Relaxed point defects in Nb7C6 (R-3)

Each is one defect in a periodic cell, named by the atoms that it adds and removes. Nearby atoms may have rearranged, and its site needn't be the most stable one. Unless it was free, the lattice is the bulk crystal's, which may come from another functional.

O in place of one C atom (C35Nb42O), relaxed in r2SCAN:
78
Lattice="0 -9.651 -2.6023 -8.358 -4.8255 2.6023 -8.358 9.651 -5.2045" pbc="T T T"
Nb -7.117 -1.396 -6.405
Nb -10.229 -0.331 -6.425
Nb -7.698 1.784 -6.428
C -11.329 -3.796 -5.206
C -14.33 -2.762 -5.202
C -5.984 -2.769 -5.208
C -8.943 -1.74 -5.227
C -11.938 -0.684 -5.19
C -6.556 0.352 -5.214
C -9.56 1.385 -5.213
C -7.155 3.455 -5.206
C -10.14 4.489 -5.189
O -7.742 6.531 -5.181
Nb -13.177 -4.199 -4.006
Nb -4.839 -4.2 -3.98
Nb -10.646 -2.079 -3.979
Nb -5.4 -0.951 -3.998
Nb -13.767 -0.941 -3.984
Nb -9.012 3.053 -3.995
Nb -6.429 5.117 -3.959
Nb -12.545 -7.24 -3.896
Nb -8.361 -0.011 -3.904
Nb -14.317 2.096 -3.874
Nb -9.662 6.273 -3.916
Nb -7.139 -6.298 -3.81
Nb -10.236 -5.153 -3.811
Nb -7.695 -3.034 -3.839
Nb -11.331 0.96 -3.828
Nb -6.065 2.077 -3.838
Nb -11.895 4.173 -3.831
C -11.328 -8.621 -2.6
C -2.983 -8.618 -2.587
C -5.986 -7.593 -2.596
C -8.954 -6.564 -2.611
C -11.938 -5.504 -2.594
C -3.589 -5.498 -2.591
C -6.561 -4.474 -2.61
C -9.566 -3.442 -2.606
C -7.153 -1.386 -2.599
C -10.154 -0.349 -2.594
C -13.117 0.672 -2.604
C -4.777 0.678 -2.612
C -7.76 1.733 -2.598
C -10.731 2.767 -2.61
C -13.756 3.794 -2.602
C -5.391 3.795 -2.614
Nb -4.845 -9.002 -1.369
Nb -10.651 -6.921 -1.386
Nb -2.317 -6.917 -1.375
Nb -5.389 -5.78 -1.365
Nb -9.018 -1.8 -1.383
Nb -6.469 0.319 -1.39
Nb -9.579 1.473 -1.394
Nb -8.348 -4.822 -1.32
Nb -4.19 2.424 -1.308
Nb -7.118 -11.114 -1.222
Nb -10.254 -9.972 -1.216
Nb -7.705 -7.859 -1.197
Nb -11.307 -3.898 -1.197
Nb -2.939 -3.872 -1.208
Nb -6.068 -2.737 -1.222
Nb -11.873 -0.62 -1.226
Nb -3.53 -0.615 -1.2
C -8.957 -11.383 -0.011
C -6.575 -9.3 0.001
C -9.563 -8.267 0.003
C -7.166 -6.211 0.022
C -10.155 -5.188 0.017
C -4.783 -4.141 -0.009
C -7.762 -3.092 0.008
C -10.734 -2.062 -0.006
C -2.375 -2.059 -0.003
C -5.392 -1.026 -0.003
Nb -8.386 -9.735 1.211
Nb -9.068 -6.55 1.189
Nb -6.493 -4.509 1.221
Nb -9.571 -3.342 1.243
Nb -4.183 -2.408 1.296
